Relaxed structures: I4/mmm In(101) on P63/mcm Ta5N6(0001)

7 cells of In(101) on 3 of Ta5N6(0001), with [3-1-3] along [1-100]; the film is strained by +2.4% and +1.8% in the plane and −3.5% along its normal. The learned potential PET-MAD placed the film on the substrate, for up to three pairs of terminations. DFT then relaxed up to 6 Å on each side of the interface, with the rest of the substrate held and the rest of the film rigid, and the same atoms of each slab alone.

The interface (In35N54Ta45), relaxed in r2SCAN+rVV10:
134
Lattice="0 8.9633 0 -7.7625 -4.4817 0 0 0 40.96" pbc="T T F"
Ta -2.587 1.488 6.696
Ta -5.174 5.97 6.696
Ta 0.001 5.97 6.696
N -6.016 -1.55 7.603
N -3.411 0.04 7.611
N -6.094 1.503 7.608
N -0.919 1.503 7.608
N -3.428 2.931 7.603
N -5.998 4.522 7.611
N -0.823 4.522 7.611
N -3.506 5.985 7.608
N -0.841 7.413 7.603
Ta -6.956 -3.005 8.959
Ta -4.299 -1.441 8.96
Ta -6.858 -0.044 8.96
Ta -1.683 -0.044 8.96
Ta -4.369 1.477 8.959
Ta -6.886 3.041 8.96
Ta -1.711 3.041 8.96
Ta -4.271 4.438 8.96
Ta -1.781 5.959 8.959
N -6.035 -1.523 10.28
N -3.429 0.013 10.28
N -6.062 1.503 10.28
N -0.887 1.503 10.28
N -3.448 2.959 10.28
N -6.016 4.495 10.28
N -0.841 4.495 10.28
N -3.474 5.985 10.28
N -0.861 7.441 10.28
Ta -7.761 1.491 11.547
Ta -2.586 1.491 11.547
Ta -5.177 2.984 11.532
Ta -0.003 2.984 11.532
Ta -5.174 5.972 11.547
Ta -2.59 7.466 11.532
N -6.881 -2.956 12.824
N -4.294 -1.526 12.824
N -6.937 0 12.824
N -1.762 0 12.824
N -4.294 1.526 12.824
N -6.881 2.956 12.824
N -1.706 2.956 12.824
N -4.35 4.482 12.824
N -1.706 6.008 12.824
Ta -6.013 -1.451 14.162
Ta -3.499 0 14.162
Ta -6.013 1.451 14.162
Ta -0.838 1.451 14.162
Ta -3.425 3.031 14.162
Ta -6.087 4.482 14.162
Ta -0.912 4.482 14.162
Ta -3.425 5.933 14.162
Ta -0.838 7.512 14.162
N -6.881 -2.956 15.5
N -4.294 -1.526 15.5
N -6.937 0 15.5
N -1.762 0 15.5
N -4.294 1.526 15.5
N -6.881 2.956 15.5
N -1.706 2.956 15.5
N -4.35 4.482 15.5
N -1.706 6.008 15.5
Ta -5.175 2.983 16.747
Ta 0 2.982 16.749
Ta -2.586 7.466 16.745
Ta -5.178 -2.99 16.805
Ta -2.587 1.495 16.805
Ta 0 5.973 16.805
N -6.046 -1.524 17.991
N -3.432 0.003 17.98
N -6.06 1.507 17.984
N -0.885 1.51 17.991
N -3.455 2.958 17.987
N -6.018 4.486 17.981
N -0.841 4.483 17.983
N -3.47 5.99 17.98
N -0.868 7.444 17.984
Ta -6.964 -3.013 19.339
Ta -4.309 -1.442 19.331
Ta -6.862 -0.049 19.338
Ta -1.687 -0.047 19.333
Ta -4.381 1.466 19.327
Ta -6.895 3.046 19.329
Ta -1.719 3.041 19.341
Ta -4.27 4.431 19.328
Ta -1.787 5.948 19.328
N -6.019 -1.565 20.647
N -3.417 0.028 20.637
N -6.108 1.507 20.634
N -0.942 1.5 20.648
N -3.442 2.921 20.644
N -5.998 4.516 20.636
N -0.824 4.519 20.637
N -3.507 5.985 20.622
N -0.857 7.406 20.637
Ta -2.611 1.478 21.665
Ta -5.162 5.96 21.668
Ta -0.003 5.98 21.664
In -6.902 3.847 23.501
In -2.733 7.376 23.474
In -5.148 1.087 23.596
In -3.711 3.997 23.601
In -0.705 4.662 24.14
In -6.089 -1.927 24.17
In -1.353 1.503 24.267
In -5.24 2.942 26.291
In -0.766 6.914 26.33
In -3.024 0.303 26.414
In -3.989 6.132 26.381
In -6.252 -0.064 26.512
In -2.115 3.626 26.51
In -7.165 -3.557 26.553
In -7.505 -1.411 29.046
In -4.178 -0.771 29.046
In -0.851 -0.131 29.046
In -6.396 1.79 29.046
In -3.069 2.43 29.046
In -5.287 4.991 29.046
In -1.96 5.631 29.046
In -5.643 -2.074 31.587
In -4.534 1.127 31.587
In -1.208 1.767 31.587
In -6.752 3.688 31.587
In -3.425 4.328 31.587
In -0.099 4.968 31.587
In -2.317 7.529 31.587
In -7.121 -3.369 34.23
In -6.012 -0.167 34.23
In -2.685 0.473 34.23
In -4.903 3.034 34.23
In -1.576 3.674 34.23
In -3.794 6.235 34.23
In -0.467 6.875 34.23

The strained slab of I4/mmm In(101) alone (In35), relaxed in r2SCAN+rVV10:
35
Lattice="0 8.9633 0 -7.7625 -4.4817 0 0 0 24" pbc="T T F"
In -6.189 -2.348 6.766
In -5.08 0.853 6.767
In -1.753 1.494 6.768
In -7.297 3.415 6.767
In -3.97 4.054 6.766
In -0.643 4.695 6.767
In -2.862 7.255 6.767
In -7.516 -3.515 9.399
In -6.407 -0.315 9.399
In -3.081 0.326 9.399
In -5.297 2.887 9.399
In -1.972 3.528 9.399
In -4.19 6.088 9.399
In -0.862 6.729 9.399
In -4.483 -0.893 11.996
In -1.157 -0.253 11.996
In -6.701 1.668 11.996
In -3.374 2.308 11.996
In -0.048 2.948 11.996
In -5.592 4.869 11.996
In -2.265 5.509 11.996
In -5.949 -2.197 14.537
In -4.84 1.004 14.537
In -1.513 1.645 14.537
In -7.057 3.565 14.537
In -3.731 4.206 14.537
In -0.404 4.846 14.537
In -2.622 7.407 14.537
In -7.426 -3.491 17.18
In -6.317 -0.29 17.18
In -2.991 0.35 17.18
In -5.208 2.911 17.18
In -1.882 3.552 17.18
In -4.1 6.113 17.18
In -0.773 6.753 17.18
